Relaxed point defects in TaNb4C4 (Cm)

Each is one defect in a periodic cell, named by the atoms that it adds and removes. Nearby atoms may have rearranged, and its site needn't be the most stable one. Unless it was free, the lattice is the bulk crystal's, which may come from another functional.

One C vacancy (C31Nb32Ta8), relaxed in r2SCAN:
71
Lattice="1.7839 0 10.2693 -4.5777 -7.8707 5.1557 3.5678 -15.7415 20.5386" pbc="T T T"
Ta 0.074 -1.601 3.854
C -1.849 -4.741 5.137
Nb -3.628 -7.871 6.414
Nb -0.91 -3.236 6.441
Nb -1.007 -6.3 6.479
C -2.78 -6.353 7.72
C -0.021 -4.725 7.711
Ta 0.946 -6.299 8.936
Nb -1.895 -7.871 8.952
Nb 0.857 -3.23 8.974
C -3.688 -10.989 10.273
C -3.687 -7.871 10.273
Nb -2.852 -9.411 11.622
Nb -0.02 -7.871 11.581
Nb -0.001 -4.63 11.58
C 0.852 -9.391 12.848
C 0.852 -6.351 12.848
C 0.872 -3.124 12.847
C -1.864 -11.019 12.852
C -1.86 -7.871 12.856
Nb -0.985 -12.546 14.126
Nb 1.732 -11.101 14.105
Ta -0.899 -9.445 14.082
Nb 1.746 -7.871 14.101
Ta -0.899 -6.297 14.082
Nb 1.732 -4.64 14.105
C -2.791 -12.611 15.42
C -0.065 -11 15.407
C -0.085 -7.871 15.416
Nb 0.874 -12.506 16.71
Nb -1.86 -11.076 16.715
Nb 0.777 -9.441 16.748
Nb -1.956 -14.169 16.757
C -0.975 -15.741 18.005
C 1.743 -14.237 17.982
C -0.972 -12.594 17.995
C 1.763 -11.016 17.98
C -0.996 -9.389 17.989
C 1.763 -7.871 17.988
Ta -0.003 -14.194 19.217
Nb 2.641 -12.512 19.244
Ta 2.729 -9.442 19.205
Nb -0.097 -11.101 19.255
C 0.817 -15.741 20.543
C 0.834 -12.625 20.553
Nb 1.651 -17.336 21.833
Nb 1.651 -14.147 21.833
Nb 1.783 -11.111 21.849
Nb -0.966 -18.977 21.854
Nb -0.96 -15.741 21.885
Nb -0.966 -12.506 21.854
C -0.08 -20.464 23.121
C -0.094 -17.259 23.133
C -0.094 -14.224 23.133
C 2.656 -12.618 23.117
Nb 0.799 -18.937 24.395
Nb 0.778 -15.741 24.425
Ta 3.642 -14.141 24.392
C -1.007 -18.872 25.689
C -1 -15.741 25.666
Nb -0.076 -20.407 26.985
Nb -0.172 -17.314 27.026
Nb 2.635 -15.741 26.955
C 0.812 -18.889 28.265
C 3.527 -17.246 28.252
Nb 1.687 -20.382 29.524
Ta 1.781 -17.289 29.487
Nb 4.438 -15.741 29.536
C -0.12 -20.494 30.812
C 2.618 -18.858 30.822
Nb 0.715 -22.072 32.161
